Relaxed point defects in BaTi5O11 (P21/c)

Each is one defect in a periodic cell, named by the atoms that it adds and removes. Nearby atoms may have rearranged, and its site needn't be the most stable one. Unless it was free, the lattice is the bulk crystal's, which may come from another functional.

Ga in place of one Ti atom (Ba8GaO88Ti39, charge -1), loosely relaxed in r2SCAN:
136
Lattice="-6.4276 0 7.581 -8.6621 0 -7.5854 0 -14.0913 0" pbc="T T T"
Ti -9.479 -2.278 -6.401
O -8.159 -1.024 -6.291
Ti -8.055 -9.537 -6.142
O -7.877 -5.765 -5.862
Ba -9.894 -12.927 -5.836
O -6.622 -10.671 -5.719
Ti -6.437 -7.178 -5.559
O -10.702 -1.457 -5.017
O -9.285 -10.417 -4.775
O -9.063 -3.409 -4.752
O -7.469 -13.047 -4.59
O -7.554 -8.406 -4.46
O -5.907 -1.167 -4.423
Ti -7.578 -4.594 -4.328
Ti -6.203 -11.824 -4.194
O -6.029 -5.815 -3.994
O -4.389 -10.599 -3.837
O -11.819 -3.495 -3.755
O -10.18 -8.272 -3.59
Ti -9.97 -2.265 -3.406
Ti -8.621 -9.495 -3.258
O -10.301 -12.916 -3.187
O -8.654 -5.668 -3.121
O -8.731 -1.058 -3
O -7.139 -10.686 -2.844
O -6.924 -3.667 -2.816
O -5.501 -12.632 -2.578
Ti -12.694 -4.771 -2.611
Ti -5.152 -4.765 -2.61
O -11.376 -6.034 -2.501
O -3.833 -6.032 -2.499
Ti -3.737 -11.623 -2.352
Ti -11.301 -11.613 -2.322
O -11.089 -1.287 -2.072
O -3.545 -1.281 -2.074
O -9.805 -10.447 -1.959
O -2.264 -10.447 -1.956
Ba -13.115 -8.23 -2.038
Ba -5.572 -8.211 -2.047
Ti -9.773 -6.934 -2.026
Ti -2.08 -13.954 -1.768
Ti -9.69 -13.924 -1.758
O -9.604 -3.408 -1.846
Ba -6.312 -1.155 -1.766
O -8.329 -8.326 -1.731
Ti -8.134 -4.582 -1.445
O -8.036 -13.074 -1.309
Ti -6.73 -11.813 -1.199
O -13.917 -5.592 -1.224
O -6.37 -5.59 -1.221
O -12.488 -10.727 -1.004
O -4.947 -10.71 -0.984
O -12.273 -3.648 -0.958
O -4.732 -3.641 -0.955
O -10.682 -8.102 -0.806
O -3.134 -8.105 -0.811
O -10.75 -12.736 -0.704
O -3.214 -12.71 -0.679
O -9.127 -5.877 -0.622
O -1.584 -5.878 -0.627
Ti -10.782 -2.454 -0.538
Ti -3.248 -2.44 -0.534
Ti -9.448 -9.353 -0.377
Ti -1.87 -9.326 -0.378
O -9.239 -1.238 -0.203
O -1.698 -1.222 -0.204
O -7.615 -10.533 -0.052
O -0.068 -10.524 -0.052
O -15.026 -3.56 0.038
O -7.478 -3.56 0.043
O -13.401 -12.881 0.195
O -5.842 -12.864 0.192
Ti -13.203 -4.768 0.379
Ti -5.658 -4.763 0.383
Ti -4.301 -11.638 0.528
Ga -11.857 -11.622 0.561
O -13.501 -8.217 0.617
O -5.958 -8.214 0.614
O -11.867 -1.389 0.664
O -4.328 -1.376 0.668
O -11.949 -5.989 0.798
O -4.404 -5.988 0.8
O -2.81 -10.45 0.947
O -10.363 -10.441 0.949
O -10.135 -3.386 0.974
O -2.596 -3.376 0.973
O -8.717 -8.502 1.209
O -1.182 -8.498 1.217
Ti -8.369 -2.279 1.18
O -7.048 -1.014 1.289
Ti -6.959 -9.51 1.434
Ba -8.83 -12.922 1.727
O -6.759 -5.763 1.72
Ti -12.977 -0.103 1.745
O -5.483 -10.686 1.829
Ti -5.453 -0.116 1.762
O -12.823 -3.644 1.944
O -5.278 -3.64 1.947
Ti -5.312 -7.173 2.027
Ba -9.513 -5.889 2.038
Ba -1.968 -5.885 2.036
O -11.542 -12.808 2.064
O -4.002 -12.808 2.061
Ti -11.349 -2.465 2.343
Ti -3.797 -2.463 2.35
O -11.257 -8.057 2.498
O -3.712 -8.06 2.493
Ti -9.947 -9.339 2.583
Ti -2.388 -9.331 2.608
O -9.585 -1.459 2.568
O -8.165 -10.424 2.804
O -7.946 -3.405 2.839
O -6.362 -13.027 2.973
O -6.432 -8.422 3.108
O -4.8 -1.168 3.166
Ti -6.458 -4.591 3.256
Ti -5.101 -11.806 3.409
O -4.914 -5.82 3.587
O -3.28 -10.605 3.74
O -10.694 -3.491 3.831
O -9.052 -8.269 3.983
Ti -8.873 -2.277 4.176
Ti -7.515 -9.503 4.32
O -9.17 -12.917 4.404
O -7.54 -5.666 4.457
O -7.613 -1.058 4.589
O -6.021 -10.682 4.736
O -5.807 -3.667 4.768
O -4.398 -12.651 4.988
Ti -8.659 -6.932 5.545
O -8.491 -3.402 5.738
Ba -5.176 -1.152 5.835
O -7.208 -8.327 5.852
Ti -7.018 -4.58 6.137
O -6.92 -13.068 6.271
Ti -5.56 -11.811 6.417

Ga in place of one Ti atom (Ba8GaO88Ti39, charge +1), loosely relaxed in r2SCAN:
136
Lattice="-6.4276 0 7.581 -8.6621 0 -7.5854 0 -14.0913 0" pbc="T T T"
Ti -9.412 -2.223 -6.415
O -8.094 -0.956 -6.353
Ti -8.134 -9.495 -6.146
O -7.867 -5.765 -5.863
Ba -9.947 -12.934 -5.758
O -6.708 -10.677 -5.691
Ti -6.442 -7.184 -5.558
O -10.662 -1.459 -5.013
O -9.335 -10.428 -4.761
O -9.029 -3.405 -4.761
O -7.479 -13.08 -4.656
O -7.594 -8.421 -4.448
O -5.841 -1.187 -4.4
Ti -7.546 -4.621 -4.308
Ti -6.258 -11.849 -4.154
O -6.014 -5.828 -3.988
O -4.417 -10.611 -3.847
O -11.765 -3.48 -3.762
O -10.209 -8.293 -3.568
Ti -10.04 -2.414 -3.451
Ti -8.653 -9.507 -3.268
O -8.636 -5.684 -3.12
O -10.346 -12.907 -3.025
O -8.717 -1.088 -3.032
O -7.206 -10.729 -2.833
O -6.898 -3.673 -2.814
O -5.541 -12.652 -2.574
Ti -12.695 -4.763 -2.608
Ti -5.131 -4.756 -2.6
O -11.365 -6.018 -2.504
O -3.821 -6.022 -2.487
Ti -3.748 -11.625 -2.368
Ti -11.402 -11.569 -2.346
O -11.069 -1.348 -2.087
O -3.494 -1.255 -2.064
O -2.305 -10.423 -1.954
Ba -13.132 -8.165 -2.041
Ba -5.584 -8.208 -2.049
Ti -9.781 -6.923 -2.025
O -9.889 -10.486 -1.886
O -9.577 -3.441 -1.862
Ti -9.583 -0.047 -1.863
Ti -2.027 -13.927 -1.718
O -8.347 -8.35 -1.728
Ba -6.25 -1.176 -1.735
Ti -8.096 -4.609 -1.434
O -8.152 -13.051 -1.218
Ti -6.784 -11.826 -1.171
O -13.904 -5.586 -1.223
O -6.344 -5.591 -1.213
O -12.586 -10.689 -0.964
O -4.975 -10.714 -1.003
O -12.248 -3.668 -0.955
O -4.706 -3.628 -0.954
O -10.693 -8.086 -0.797
O -3.15 -8.076 -0.791
O -3.211 -12.697 -0.67
O -11.409 -12.883 -0.58
O -9.109 -5.889 -0.619
O -1.572 -5.837 -0.605
Ti -10.758 -2.5 -0.535
Ti -3.192 -2.463 -0.548
Ti -9.436 -9.315 -0.393
Ti -1.917 -9.327 -0.394
O -9.235 -1.259 -0.229
O -1.669 -1.202 -0.193
O -12.851 -13.146 -0.14
O -7.62 -10.521 -0.049
O -0.086 -10.529 -0.045
O -7.45 -3.564 0.041
O -14.986 -3.533 0.039
O -5.851 -12.871 0.173
Ti -13.185 -4.773 0.392
Ti -5.64 -4.745 0.387
Ti -4.31 -11.62 0.488
O -13.519 -8.226 0.625
O -5.972 -8.196 0.614
Ga -11.892 -11.377 0.683
O -11.805 -1.455 0.698
O -4.302 -1.372 0.66
O -11.946 -6.013 0.804
O -4.392 -5.981 0.801
O -2.839 -10.436 0.949
O -10.331 -10.44 0.961
O -10.09 -3.419 0.987
O -2.556 -3.359 0.967
O -8.729 -8.49 1.22
O -1.206 -8.491 1.229
Ti -8.337 -2.297 1.19
O -7.035 -1.018 1.252
Ti -6.978 -9.485 1.43
O -6.745 -5.744 1.723
Ti -5.454 -0.12 1.733
Ba -8.839 -12.931 1.761
O -5.503 -10.666 1.803
Ti -12.854 -0.157 1.791
Ti -5.309 -7.152 2.01
Ba -9.502 -5.91 2.049
Ba -1.962 -5.87 2.043
O -12.788 -3.664 1.958
O -5.245 -3.632 1.951
O -11.568 -12.756 2.069
O -4.024 -12.792 2.051
Ti -11.295 -2.527 2.343
Ti -3.795 -2.439 2.304
O -11.281 -8.085 2.5
O -3.726 -8.048 2.504
Ti -9.96 -9.343 2.589
Ti -2.413 -9.311 2.602
O -9.552 -1.456 2.561
O -8.179 -10.406 2.816
O -7.904 -3.372 2.841
O -6.392 -13.033 2.933
O -6.447 -8.402 3.116
O -4.78 -1.15 3.141
Ti -5.134 -11.81 3.318
Ti -6.454 -4.589 3.263
O -4.898 -5.805 3.589
O -3.328 -10.594 3.742
O -10.647 -3.499 3.849
O -9.078 -8.245 3.99
Ti -8.834 -2.221 4.179
Ti -7.574 -9.406 4.294
O -9.129 -12.9 4.437
O -7.524 -5.649 4.473
O -7.576 -1.004 4.604
O -6.079 -10.675 4.725
O -5.778 -3.66 4.767
O -4.464 -12.593 4.932
Ti -8.655 -6.882 5.596
O -8.447 -3.372 5.731
Ba -5.14 -1.158 5.8
O -7.228 -8.311 5.871
Ti -6.98 -4.555 6.147
Ti -5.634 -11.671 6.248
O -6.842 -13.07 6.418

Ga in place of one Ti atom (Ba8GaO88Ti39, charge +3), loosely relaxed in r2SCAN:
136
Lattice="-6.4276 0 7.581 -8.6621 0 -7.5854 0 -14.0913 0" pbc="T T T"
Ti -9.488 -2.247 -6.389
O -8.144 -1.016 -6.318
Ti -8.09 -9.514 -6.165
O -7.794 -5.76 -5.92
Ba -9.899 -12.93 -5.83
O -6.626 -10.675 -5.731
Ti -6.534 -7.234 -5.44
O -10.681 -1.473 -5.014
O -8.996 -3.369 -4.786
O -9.295 -10.4 -4.743
O -7.478 -13.046 -4.595
O -7.556 -8.384 -4.406
O -5.915 -1.203 -4.426
Ti -7.546 -4.571 -4.345
Ti -6.253 -11.801 -4.214
O -5.989 -5.823 -4.068
O -4.422 -10.581 -3.831
O -11.736 -3.584 -3.76
O -10.202 -8.232 -3.533
Ti -9.937 -2.304 -3.394
O -10.272 -12.888 -3.167
Ti -8.675 -9.585 -3.207
O -8.664 -5.628 -3.239
O -8.713 -1.048 -3
O -7.182 -10.687 -2.81
O -6.882 -3.691 -2.844
O -5.517 -12.655 -2.581
Ti -5.118 -4.763 -2.648
Ti -12.809 -4.695 -2.627
O -3.826 -6.052 -2.541
Ti -11.334 -11.648 -2.354
Ti -3.79 -11.644 -2.366
Ga -9.544 -6.913 -2.225
O -11.06 -1.291 -2.094
O -3.531 -1.285 -2.079
Ba -5.591 -8.225 -1.997
O -2.304 -10.463 -1.915
O -9.885 -10.401 -1.896
O -11.371 -6.171 -1.928
Ti -9.636 -13.97 -1.786
Ti -2.09 -13.961 -1.778
O -9.594 -3.417 -1.848
Ba -6.29 -1.218 -1.765
O -8.456 -8.365 -1.626
Ti -8.114 -4.606 -1.415
O -8.041 -13.087 -1.287
Ti -6.653 -11.915 -1.186
O -13.941 -5.583 -1.231
O -6.33 -5.6 -1.249
O -12.519 -10.7 -0.976
O -4.967 -10.74 -0.966
O -4.697 -3.654 -0.977
O -12.314 -3.59 -0.974
O -3.161 -8.095 -0.799
O -10.777 -12.712 -0.674
O -3.22 -12.72 -0.67
O -9.029 -5.928 -0.668
O -1.612 -5.892 -0.651
O -11.599 -6.853 -0.593
Ti -10.776 -2.458 -0.549
Ti -3.219 -2.436 -0.531
Ti -9.1 -9.622 -0.282
Ti -1.912 -9.308 -0.342
O -9.221 -1.237 -0.218
O -1.692 -1.219 -0.21
O -7.597 -10.606 0.014
O -0.085 -10.518 -0.038
O -15.01 -3.569 0.018
O -7.435 -3.585 0.046
O -13.395 -12.853 0.198
O -5.824 -12.904 0.202
Ti -5.623 -4.747 0.319
Ti -13.398 -4.575 0.313
Ti -11.859 -11.664 0.506
Ti -4.26 -11.665 0.53
O -11.827 -5.97 0.481
O -13.512 -8.207 0.642
O -5.953 -8.222 0.633
O -11.836 -1.365 0.667
O -4.298 -1.406 0.684
O -4.383 -5.997 0.779
O -10.365 -10.435 0.927
O -10.105 -3.385 0.949
O -2.822 -10.441 0.981
O -2.557 -3.385 0.963
O -8.736 -8.515 1.186
O -1.179 -8.494 1.242
Ti -8.355 -2.279 1.15
O -7.02 -1.042 1.29
Ti -6.858 -9.476 1.606
O -6.717 -5.767 1.737
Ba -8.789 -12.962 1.766
Ti -5.425 -0.168 1.784
Ti -12.972 -0.145 1.765
O -5.471 -10.708 1.852
O -12.731 -3.695 1.876
O -5.242 -3.665 1.937
Ti -5.276 -7.141 1.983
Ba -9.466 -5.885 1.997
Ba -1.918 -5.873 1.953
O -11.559 -12.793 2.077
O -3.997 -12.823 2.078
Ti -11.299 -2.458 2.329
O -11.265 -8.033 2.396
Ti -3.749 -2.49 2.354
O -3.707 -8.051 2.501
Ti -9.982 -9.317 2.584
Ti -2.412 -9.308 2.639
O -9.559 -1.467 2.551
O -8.191 -10.428 2.813
O -7.913 -3.413 2.838
O -6.346 -13.076 2.996
O -6.436 -8.443 3.131
Ti -6.451 -4.551 3.173
O -4.763 -1.217 3.178
Ti -5.108 -11.843 3.402
O -4.797 -5.837 3.619
O -3.295 -10.587 3.763
O -10.658 -3.49 3.816
O -9.085 -8.288 3.982
Ti -8.862 -2.268 4.177
O -9.185 -12.909 4.409
Ti -7.614 -9.601 4.391
O -7.501 -5.675 4.452
O -7.608 -1.04 4.581
O -6.06 -10.718 4.739
O -5.744 -3.668 4.74
O -4.388 -12.64 5.019
Ba -4.629 -8.289 5.426
Ti -8.687 -6.966 5.51
O -8.469 -3.399 5.72
Ba -5.172 -1.134 5.835
O -7.253 -8.357 5.856
Ti -7.08 -4.647 6.062
O -6.933 -13.064 6.293
Ti -5.623 -11.802 6.401

Ga in place of one Ti atom (Ba8GaO88Ti39, atomic moments summing to 0.8 μB), loosely relaxed in r2SCAN:
136
Lattice="-6.4276 0 7.581 -8.6621 0 -7.5854 0 -14.0913 0" pbc="T T T"
Ti -9.48 -2.276 -6.417
O -8.162 -1.01 -6.301
Ti -8.073 -9.499 -6.15
Ba -9.905 -12.931 -5.827
O -7.893 -5.785 -5.83
O -6.609 -10.686 -5.741
Ti -6.496 -7.183 -5.46
O -10.696 -1.456 -5.016
O -9.276 -10.423 -4.778
O -9.039 -3.389 -4.759
O -7.469 -13.048 -4.594
O -7.559 -8.426 -4.443
O -5.93 -1.209 -4.427
Ti -7.606 -4.618 -4.339
Ti -6.227 -11.815 -4.178
O -6.034 -5.854 -3.983
O -4.405 -10.595 -3.834
O -11.802 -3.494 -3.76
O -10.183 -8.285 -3.586
Ti -9.981 -2.274 -3.408
O -10.29 -12.923 -3.166
Ti -8.662 -9.528 -3.236
O -8.656 -5.674 -3.127
O -8.73 -1.049 -2.992
O -7.156 -10.694 -2.837
O -6.91 -3.683 -2.82
O -5.508 -12.633 -2.574
Ti -12.702 -4.772 -2.601
Ti -5.152 -4.758 -2.615
O -11.374 -6.035 -2.497
O -3.835 -6.038 -2.497
Ti -3.749 -11.626 -2.351
Ti -11.298 -11.643 -2.35
O -11.084 -1.286 -2.078
O -3.543 -1.288 -2.076
Ba -13.132 -8.198 -2.033
Ba -5.583 -8.21 -2.015
Ti -9.781 -6.913 -2.014
O -9.829 -10.444 -1.936
O -2.272 -10.449 -1.947
O -9.597 -3.405 -1.856
Ti -2.105 -13.965 -1.769
Ba -6.292 -1.163 -1.763
Ti -9.647 -13.978 -1.75
O -8.345 -8.333 -1.718
Ti -8.118 -4.569 -1.441
O -8.045 -13.076 -1.291
Ti -6.728 -11.811 -1.182
O -13.919 -5.581 -1.239
O -6.372 -5.596 -1.218
O -12.502 -10.713 -0.98
O -4.956 -10.712 -0.977
O -4.722 -3.652 -0.963
O -12.299 -3.611 -0.989
O -10.696 -8.071 -0.775
O -3.142 -8.104 -0.796
O -10.769 -12.716 -0.669
O -3.224 -12.714 -0.677
O -9.125 -5.865 -0.621
O -1.596 -5.875 -0.621
Ti -10.822 -2.497 -0.556
Ti -3.238 -2.46 -0.544
Ti -9.441 -9.315 -0.368
Ti -1.881 -9.33 -0.384
O -9.244 -1.221 -0.209
O -1.699 -1.221 -0.208
O -7.618 -10.528 -0.045
O -7.47 -3.552 0.035
O -15.008 -3.539 0.024
O -13.394 -12.862 0.197
O -5.845 -12.864 0.201
Ga -13.351 -4.627 0.34
Ti -5.649 -4.775 0.373
Ti -11.854 -11.638 0.532
Ti -4.299 -11.64 0.531
O -13.478 -8.182 0.644
O -5.968 -8.215 0.627
O -11.87 -1.392 0.665
O -4.321 -1.382 0.663
O -4.401 -6.002 0.798
O -11.92 -5.878 0.871
O -2.809 -10.451 0.951
O -10.367 -10.443 0.955
O -10.124 -3.385 0.954
O -2.579 -3.378 0.972
O -8.72 -8.498 1.224
O -1.167 -8.502 1.222
Ti -8.383 -2.267 1.161
O -7.046 -1.015 1.291
Ti -6.959 -9.511 1.446
O -6.753 -5.759 1.716
Ba -8.794 -12.929 1.755
O -5.483 -10.689 1.84
Ti -12.98 -0.141 1.759
Ti -5.441 -0.137 1.752
O -12.754 -3.728 1.931
O -5.263 -3.646 1.936
Ti -5.316 -7.168 2.036
Ba -1.972 -5.883 2.04
O -11.549 -12.811 2.067
O -3.999 -12.81 2.066
Ba -9.492 -5.887 2.059
Ti -11.348 -2.501 2.325
Ti -3.781 -2.462 2.351
O -11.268 -8.053 2.475
O -3.714 -8.067 2.497
Ti -9.956 -9.317 2.607
Ti -2.397 -9.331 2.608
O -9.589 -1.469 2.562
O -8.174 -10.421 2.812
O -7.943 -3.411 2.829
O -6.352 -13.043 2.985
O -6.437 -8.423 3.124
Ti -6.434 -4.557 3.235
O -4.792 -1.175 3.164
Ti -5.104 -11.816 3.399
O -4.911 -5.824 3.584
O -3.274 -10.61 3.745
O -10.68 -3.508 3.831
O -9.066 -8.268 3.993
Ti -8.864 -2.284 4.168
Ti -7.52 -9.504 4.324
O -9.18 -12.917 4.406
O -7.534 -5.663 4.46
O -7.619 -1.048 4.583
O -6.029 -10.689 4.739
O -5.802 -3.656 4.746
O -4.39 -12.637 5.011
Ti -8.675 -6.93 5.558
O -8.478 -3.398 5.735
Ba -5.182 -1.169 5.82
O -7.218 -8.33 5.858
Ti -7.015 -4.626 6.097
O -6.932 -13.069 6.287
Ti -5.608 -11.81 6.393
O -6.483 -10.515 7.53

Ga in place of one Ti atom (Ba8GaO88Ti39, charge +2, atomic moments summing to 0.9 μB), loosely relaxed in r2SCAN:
136
Lattice="-6.4276 0 7.581 -8.6621 0 -7.5854 0 -14.0913 0" pbc="T T T"
Ti -9.489 -2.252 -6.41
O -8.145 -1.017 -6.33
Ti -8.11 -9.533 -6.147
O -7.789 -5.77 -5.917
Ba -9.901 -12.931 -5.827
O -6.627 -10.681 -5.718
Ti -6.545 -7.254 -5.363
O -10.673 -1.451 -5.043
O -9.001 -3.366 -4.794
O -9.296 -10.421 -4.732
O -7.475 -13.057 -4.596
O -7.575 -8.395 -4.351
Ti -7.528 -4.553 -4.355
O -5.919 -1.213 -4.44
Ti -6.255 -11.809 -4.202
O -5.986 -5.824 -4.048
O -4.418 -10.6 -3.823
O -11.765 -3.507 -3.786
O -10.215 -8.293 -3.552
Ti -9.949 -2.285 -3.416
O -10.278 -12.89 -3.159
Ti -8.707 -9.586 -3.188
O -8.595 -5.638 -3.243
O -8.723 -1.031 -3.007
O -6.869 -3.671 -2.859
O -7.187 -10.691 -2.799
O -5.523 -12.653 -2.569
Ti -12.619 -4.806 -2.629
Ti -5.112 -4.757 -2.637
O -11.336 -6.05 -2.549
O -3.825 -6.049 -2.515
Ti -3.776 -11.642 -2.354
Ti -11.337 -11.653 -2.347
Ga -9.656 -6.855 -2.273
Ba -13.204 -8.215 -2.093
O -11.069 -1.29 -2.096
O -3.534 -1.287 -2.089
Ba -5.602 -8.214 -1.972
O -2.293 -10.462 -1.914
O -9.893 -10.411 -1.869
O -9.585 -3.4 -1.884
Ti -9.639 -13.973 -1.77
Ti -2.091 -13.974 -1.783
Ba -6.297 -1.212 -1.772
O -8.537 -8.32 -1.622
Ti -8.126 -4.619 -1.444
O -8.046 -13.078 -1.277
O -13.889 -5.614 -1.255
O -6.348 -5.599 -1.256
Ti -6.664 -11.892 -1.189
O -12.522 -10.699 -0.967
O -4.966 -10.731 -0.965
O -12.255 -3.669 -0.978
O -4.705 -3.651 -0.984
O -3.155 -8.095 -0.791
O -10.78 -12.713 -0.662
O -3.223 -12.721 -0.669
O -9.127 -5.882 -0.706
O -1.573 -5.888 -0.65
Ti -10.76 -2.468 -0.563
Ti -3.238 -2.441 -0.548
Ti -9.118 -9.573 -0.268
Ti -1.909 -9.308 -0.346
O -11.464 -7.079 -0.18
O -9.228 -1.236 -0.226
O -1.685 -1.226 -0.229
O -7.607 -10.567 0.006
O -0.085 -10.533 -0.024
O -14.983 -3.583 0.008
O -7.449 -3.572 0.018
O -13.394 -12.854 0.203
O -5.834 -12.886 0.206
Ti -5.653 -4.76 0.332
Ti -13.401 -4.629 0.287
Ti -11.857 -11.651 0.519
Ti -4.263 -11.662 0.531
O -5.972 -8.209 0.643
O -11.806 -6.073 0.647
O -11.847 -1.384 0.648
O -13.539 -8.21 0.697
O -4.304 -1.383 0.656
O -4.389 -5.992 0.775
O -10.375 -10.416 0.939
O -10.097 -3.39 0.943
O -2.822 -10.449 0.971
O -2.559 -3.377 0.952
O -8.737 -8.502 1.22
Ti -8.344 -2.297 1.156
O -1.186 -8.503 1.252
O -7.027 -1.03 1.277
Ti -6.856 -9.465 1.603
O -6.734 -5.744 1.694
Ba -8.791 -12.959 1.768
Ti -12.97 -0.15 1.751
Ti -5.433 -0.154 1.763
O -5.466 -10.698 1.856
O -12.716 -3.714 1.853
O -5.246 -3.64 1.912
Ti -5.291 -7.103 2.013
Ba -9.433 -5.892 2.028
Ba -1.93 -5.869 1.99
O -11.558 -12.798 2.078
O -3.996 -12.817 2.075
Ti -11.306 -2.473 2.312
Ti -3.754 -2.469 2.339
O -11.292 -8.065 2.503
O -3.72 -8.049 2.501
O -9.57 -1.462 2.543
Ti -9.973 -9.318 2.62
Ti -2.434 -9.313 2.633
O -8.183 -10.426 2.831
O -7.922 -3.398 2.815
O -6.35 -13.062 2.988
O -6.434 -8.437 3.145
Ti -6.391 -4.53 3.206
O -4.77 -1.191 3.16
Ti -5.107 -11.838 3.405
O -4.901 -5.823 3.557
O -3.3 -10.601 3.767
O -10.65 -3.497 3.805
O -9.073 -8.288 3.999
Ti -8.861 -2.278 4.148
O -9.187 -12.912 4.409
Ti -7.581 -9.581 4.394
O -7.525 -5.669 4.441
O -7.614 -1.04 4.569
O -6.045 -10.713 4.748
O -5.785 -3.673 4.743
O -4.391 -12.647 5.024
Ti -8.666 -6.944 5.535
O -8.473 -3.4 5.716
Ba -5.172 -1.173 5.809
O -7.233 -8.353 5.872
Ti -7.061 -4.623 6.021
O -6.931 -13.073 6.29
Ti -5.62 -11.813 6.405

In in place of one Ti atom (Ba8InO88Ti39, charge -1), relaxed in r2SCAN:
136
Lattice="-6.4276 0 7.581 -8.6621 0 -7.5854 0 -14.0913 0" pbc="T T T"
Ti -9.499 -2.262 -6.411
O -8.172 -1.008 -6.28
Ti -8.057 -9.494 -6.121
Ba -9.906 -12.917 -5.842
O -6.589 -10.695 -5.742
O -7.919 -5.842 -5.719
O -6.38 -3.602 -5.456
O -10.707 -1.444 -5.02
O -9.303 -10.439 -4.764
O -9.067 -3.409 -4.757
O -7.472 -13.028 -4.596
O -7.561 -8.486 -4.44
O -5.889 -1.126 -4.399
Ti -7.608 -4.633 -4.287
Ti -6.209 -11.812 -4.173
O -6.026 -5.831 -3.934
O -4.385 -10.636 -3.838
O -11.792 -3.504 -3.813
O -4.254 -3.474 -3.723
O -10.193 -8.288 -3.582
Ti -9.98 -2.28 -3.422
Ti -8.635 -9.493 -3.274
O -10.284 -12.911 -3.186
O -8.67 -5.677 -3.061
O -8.726 -1.051 -3.01
O -7.148 -10.708 -2.833
O -6.932 -3.683 -2.763
Ti -12.706 -4.785 -2.674
O -5.5 -12.644 -2.57
Ti -5.167 -4.755 -2.607
O -11.38 -6.042 -2.507
O -3.834 -6.029 -2.47
Ti -11.283 -11.625 -2.353
Ti -3.734 -11.636 -2.345
Ba -5.589 -8.202 -2.057
O -11.076 -1.257 -2.097
O -3.552 -1.272 -2.077
Ba -13.126 -8.204 -2.031
Ti -9.785 -6.917 -1.986
O -9.824 -10.464 -1.931
O -2.262 -10.454 -1.947
Ti -9.647 -13.965 -1.784
Ti -2.095 -13.968 -1.764
O -9.591 -3.387 -1.85
Ba -6.304 -1.169 -1.752
O -8.341 -8.333 -1.713
Ti -8.141 -4.577 -1.411
O -8.038 -13.082 -1.298
Ti -6.725 -11.814 -1.196
O -6.385 -5.6 -1.199
O -12.247 -3.538 -1.135
O -12.499 -10.717 -0.98
O -4.952 -10.716 -0.981
O -4.745 -3.632 -0.946
O -10.694 -8.123 -0.793
O -3.136 -8.113 -0.802
O -10.768 -12.722 -0.682
O -3.218 -12.713 -0.672
O -9.15 -5.875 -0.584
O -1.575 -5.877 -0.632
Ti -3.254 -2.451 -0.552
Ti -10.807 -2.446 -0.558
Ti -9.43 -9.342 -0.389
Ti -1.869 -9.338 -0.379
O -9.248 -1.212 -0.212
O -1.722 -1.204 -0.199
O -7.61 -10.546 -0.04
O -0.065 -10.541 -0.034
O -7.49 -3.549 0.062
O -13.392 -12.864 0.198
O -5.842 -12.868 0.201
Ti -5.661 -4.773 0.372
In -13.243 -4.645 0.365
Ti -11.849 -11.646 0.532
Ti -4.303 -11.637 0.535
O -13.511 -8.221 0.62
O -5.967 -8.225 0.607
O -11.897 -1.391 0.665
O -4.336 -1.37 0.657
O -4.402 -5.997 0.784
O -2.811 -10.456 0.95
O -11.831 -6.089 0.914
O -10.355 -10.463 0.959
O -10.174 -3.367 0.971
O -2.6 -3.368 0.964
O -8.722 -8.515 1.225
O -1.174 -8.508 1.226
Ti -8.388 -2.257 1.176
O -7.053 -1.008 1.29
Ti -6.955 -9.515 1.442
Ba -8.789 -12.921 1.749
O -6.762 -5.77 1.698
O -5.478 -10.691 1.841
Ti -12.987 -0.126 1.772
Ti -5.444 -0.124 1.755
O -5.287 -3.631 1.928
Ti -5.313 -7.173 2.011
Ti -12.793 -7.129 1.995
Ba -1.97 -5.886 2.031
O -11.541 -12.814 2.06
O -3.997 -12.811 2.067
Ba -9.491 -5.891 2.08
Ti -3.799 -2.46 2.335
Ti -11.355 -2.461 2.357
O -3.714 -8.065 2.481
Ti -9.937 -9.346 2.605
Ti -2.391 -9.331 2.613
O -11.259 -8.117 2.586
O -9.573 -1.437 2.569
O -8.15 -10.434 2.82
O -7.967 -3.401 2.821
O -6.352 -13.037 2.988
O -6.428 -8.426 3.115
Ti -6.468 -4.564 3.212
O -4.796 -1.168 3.162
Ti -5.094 -11.817 3.411
O -4.911 -5.813 3.527
O -3.288 -10.608 3.746
O -9.04 -8.273 4
Ti -8.883 -2.275 4.168
Ti -7.507 -9.495 4.327
O -9.166 -12.924 4.406
O -7.553 -5.66 4.436
O -7.616 -1.057 4.599
O -6.02 -10.689 4.747
O -5.825 -3.642 4.703
O -4.386 -12.639 5.01
Ti -8.678 -6.935 5.558
O -8.513 -3.402 5.725
Ba -5.177 -1.16 5.811
O -7.205 -8.337 5.868
Ti -7.028 -4.61 6.066
O -5.288 -5.606 6.204
O -6.925 -13.074 6.287
Ti -5.608 -11.802 6.402
O -6.419 -3.487 7.554
